Relaxed structures: P4/nmm NdOBr(001) on F-43m ErAuSn(100)

5 cells of NdOBr(001) on 4 of ErAuSn(100), with [2-10] along [01-1]; the film is strained by +3.4% and +3.4% in the plane and −5.9% along its normal. The learned potential PET-MAD placed the film on the substrate, for up to three pairs of terminations. DFT then relaxed up to 6 Å on each side of the interface, with the rest of the substrate held and the rest of the film rigid, and the same atoms of each slab alone.

The interface (28 Au, 30 Br, 28 Er, 30 Nd, 30 O and 28 Sn atoms), relaxed in r2SCAN+rVV10:
174
Lattice="0 9.3589 0 -9.3589 0 0 0 0 57.6" pbc="T T F"
Au -2.339 4.676 6.658
Au -7.019 9.355 6.658
Sn -2.345 2.263 7.88
Sn -7.021 2.419 7.877
Sn -7.024 6.942 7.88
Sn -2.342 7.099 7.877
Er -4.481 0.004 7.974
Er -0.207 0.005 7.967
Er -9.16 4.683 7.974
Er -4.886 4.684 7.967
Au -4.681 2.345 9.631
Au -0.002 2.341 9.63
Au -4.681 7.021 9.63
Au -0.001 7.025 9.631
Sn -4.668 0.001 11.318
Sn -0.012 0.001 11.318
Er -7.02 2.338 11.309
Er -2.34 2.343 11.31
Sn -9.347 4.68 11.318
Sn -4.692 4.68 11.318
Er -7.019 7.022 11.31
Er -2.34 7.017 11.309
Au -7.019 0 12.999
Au -2.34 0 12.999
Au -7.019 4.679 12.999
Au -2.34 4.679 12.999
Er -4.679 0 14.654
Er 0 0 14.654
Sn -7.019 2.34 14.654
Sn -2.34 2.34 14.654
Er -4.679 4.679 14.654
Er 0 4.679 14.654
Sn -7.019 7.019 14.654
Sn -2.34 7.019 14.654
Au -4.679 2.34 16.308
Au 0 2.34 16.308
Au -4.679 7.019 16.308
Au 0 7.019 16.308
Sn -4.679 0 17.963
Sn 0 0 17.963
Er -7.019 2.34 17.963
Er -2.34 2.34 17.963
Sn -4.679 4.679 17.963
Sn 0 4.679 17.963
Er -7.019 7.019 17.963
Er -2.34 7.019 17.963
Au -7.019 0 19.617
Au -2.34 0 19.617
Au -7.019 4.679 19.617
Au -2.34 4.679 19.617
Er -4.679 0 21.272
Er 0 0 21.272
Sn -7.019 2.34 21.272
Sn -2.34 2.34 21.272
Er -4.679 4.679 21.272
Er 0 4.679 21.272
Sn -7.019 7.019 21.272
Sn -2.34 7.019 21.272
Au -4.679 2.34 22.926
Au 0 2.34 22.926
Au -4.679 7.019 22.926
Au 0 7.019 22.926
Sn -4.685 0.009 24.573
Er -7.026 2.342 24.594
Er -2.325 2.341 24.561
Sn -9.349 4.689 24.6
Sn -4.683 4.664 24.602
Er -7.008 7.014 24.595
Er -2.35 7.017 24.564
Sn -9.35 9.35 24.57
Au -7.007 0 26.221
Au -2.344 0 26.181
Au -2.334 4.68 26.21
Au -7.014 4.679 26.254
Er -0.01 9.096 27.818
Er -4.658 0.287 27.853
Sn -2.396 2.349 27.883
Er -4.672 4.48 27.945
Er -9.355 4.844 27.944
Sn -2.248 7.005 27.885
Sn -6.936 2.335 27.965
Sn -7.129 7.016 27.963
Au -0.009 2.127 29.143
Au -4.67 7.183 29.059
Br -9.172 4.362 30.933
Br -5.013 4.95 30.938
Br -3.562 1.54 31.169
Br -7.149 9.26 31.213
Br -1.424 7.583 31.299
Nd -0.581 0.839 32.677
Nd -6.144 2.671 32.684
Nd -2.431 4.629 32.71
Nd -8.088 6.56 32.722
Nd -4.302 8.377 32.697
O -1.483 2.753 33.735
O -7.113 4.609 33.724
O -8.069 1.828 33.754
O -4.303 3.655 33.808
O -0.567 5.56 33.839
O -3.4 6.465 33.777
O -6.167 7.398 33.78
O -2.446 9.303 33.85
O -5.252 0.855 33.861
O -8.99 8.384 33.876
Nd -3.358 1.81 34.933
Nd -8.969 3.68 34.9
Nd -5.265 5.53 34.909
Nd -1.523 7.426 34.935
Nd -7.118 9.3 34.936
Br -0.567 0.87 36.367
Br -6.182 2.741 36.367
Br -2.439 4.613 36.367
Br -8.054 6.485 36.367
Br -4.311 8.357 36.367
Br -3.375 1.806 38.315
Br -8.99 3.678 38.315
Br -5.247 5.55 38.315
Br -1.503 7.421 38.315
Br -7.119 9.293 38.315
Nd -0.567 0.87 39.764
Nd -6.183 2.742 39.764
Nd -2.439 4.614 39.764
Nd -8.055 6.486 39.764
Nd -4.311 8.357 39.764
O -5.246 0.87 40.87
O -8.056 1.806 40.868
O -1.503 2.741 40.87
O -4.312 3.678 40.868
O -7.118 4.613 40.87
O -0.569 5.55 40.868
O -3.375 6.485 40.87
O -6.184 7.422 40.868
O -8.99 8.357 40.87
O -2.441 9.294 40.868
Nd -3.374 1.808 41.974
Nd -8.989 3.68 41.974
Nd -5.246 5.551 41.974
Nd -1.502 7.423 41.974
Nd -7.118 9.295 41.974
Br -0.567 0.87 43.423
Br -6.182 2.741 43.423
Br -2.439 4.613 43.423
Br -8.054 6.485 43.423
Br -4.311 8.357 43.423
Br -3.375 1.806 45.372
Br -8.99 3.678 45.372
Br -5.247 5.55 45.372
Br -1.503 7.421 45.372
Br -7.119 9.293 45.372
Nd -0.569 0.872 46.85
Nd -6.184 2.744 46.85
Nd -2.441 4.616 46.85
Nd -8.056 6.487 46.85
Nd -4.312 8.359 46.85
O -5.243 0.87 48.032
O -8.052 1.807 48.03
O -1.5 2.741 48.032
O -4.308 3.679 48.03
O -7.115 4.613 48.032
O -0.564 5.551 48.03
O -3.371 6.485 48.032
O -6.18 7.423 48.03
O -8.987 8.357 48.032
O -2.436 9.294 48.03
Nd -3.374 1.806 49.205
Nd -8.99 3.678 49.205
Nd -5.246 5.55 49.205
Nd -1.503 7.421 49.205
Nd -7.118 9.293 49.205
Br -0.569 0.868 50.782
Br -6.184 2.74 50.782
Br -2.44 4.612 50.782
Br -8.056 6.483 50.782
Br -4.312 8.355 50.782

The strained slab of P4/nmm NdOBr(001) alone (30 Br, 30 Nd and 30 O atoms), relaxed in r2SCAN+rVV10:
90
Lattice="0 9.3589 0 -9.3589 0 0 0 0 33.6" pbc="T T F"
Br -3.352 1.79 7.038
Br -8.967 3.662 7.038
Br -5.223 5.534 7.038
Br -1.48 7.405 7.038
Br -7.095 9.277 7.038
Nd -0.543 0.856 8.612
Nd -6.158 2.728 8.612
Nd -2.415 4.599 8.612
Nd -8.03 6.471 8.612
Nd -4.286 8.343 8.612
O -5.222 0.855 9.72
O -8.03 1.791 9.72
O -1.479 2.727 9.72
O -4.287 3.663 9.72
O -7.094 4.599 9.72
O -0.543 5.535 9.72
O -3.351 6.471 9.72
O -6.158 7.407 9.72
O -8.966 8.342 9.72
O -2.415 9.278 9.72
Nd -3.351 1.791 10.837
Nd -8.966 3.663 10.837
Nd -5.222 5.535 10.837
Nd -1.479 7.407 10.837
Nd -7.094 9.278 10.837
Br -0.543 0.855 12.297
Br -6.159 2.727 12.297
Br -2.415 4.598 12.297
Br -8.03 6.47 12.297
Br -4.287 8.342 12.297
Br -3.351 1.791 14.246
Br -8.967 3.663 14.246
Br -5.223 5.535 14.246
Br -1.48 7.406 14.246
Br -7.095 9.278 14.246
Nd -0.544 0.855 15.694
Nd -6.159 2.727 15.694
Nd -2.416 4.599 15.694
Nd -8.031 6.471 15.694
Nd -4.287 8.342 15.694
O -5.223 0.855 16.801
O -8.032 1.792 16.799
O -1.479 2.727 16.801
O -4.289 3.663 16.799
O -7.095 4.598 16.801
O -0.545 5.535 16.799
O -3.351 6.47 16.801
O -6.16 7.407 16.799
O -8.966 8.342 16.801
O -2.417 9.279 16.799
Nd -3.35 1.793 17.905
Nd -8.966 3.665 17.905
Nd -5.222 5.537 17.905
Nd -1.478 7.408 17.905
Nd -7.094 9.28 17.905
Br -0.543 0.855 19.354
Br -6.159 2.727 19.354
Br -2.415 4.598 19.354
Br -8.03 6.47 19.354
Br -4.287 8.342 19.354
Br -3.351 1.791 21.303
Br -8.967 3.663 21.303
Br -5.223 5.535 21.303
Br -1.48 7.406 21.303
Br -7.095 9.278 21.303
Nd -0.545 0.857 22.781
Nd -6.16 2.729 22.781
Nd -2.417 4.601 22.781
Nd -8.032 6.473 22.781
Nd -4.288 8.344 22.781
O -5.219 0.855 23.963
O -8.028 1.792 23.961
O -1.476 2.726 23.963
O -4.284 3.664 23.961
O -7.091 4.598 23.963
O -0.541 5.536 23.961
O -3.348 6.47 23.963
O -6.156 7.407 23.961
O -8.963 8.342 23.963
O -2.413 9.279 23.961
Nd -3.351 1.791 25.136
Nd -8.966 3.663 25.136
Nd -5.222 5.535 25.136
Nd -1.479 7.406 25.136
Nd -7.094 9.278 25.136
Br -0.545 0.853 26.713
Br -6.16 2.725 26.713
Br -2.417 4.596 26.713
Br -8.032 6.468 26.713
Br -4.288 8.34 26.713
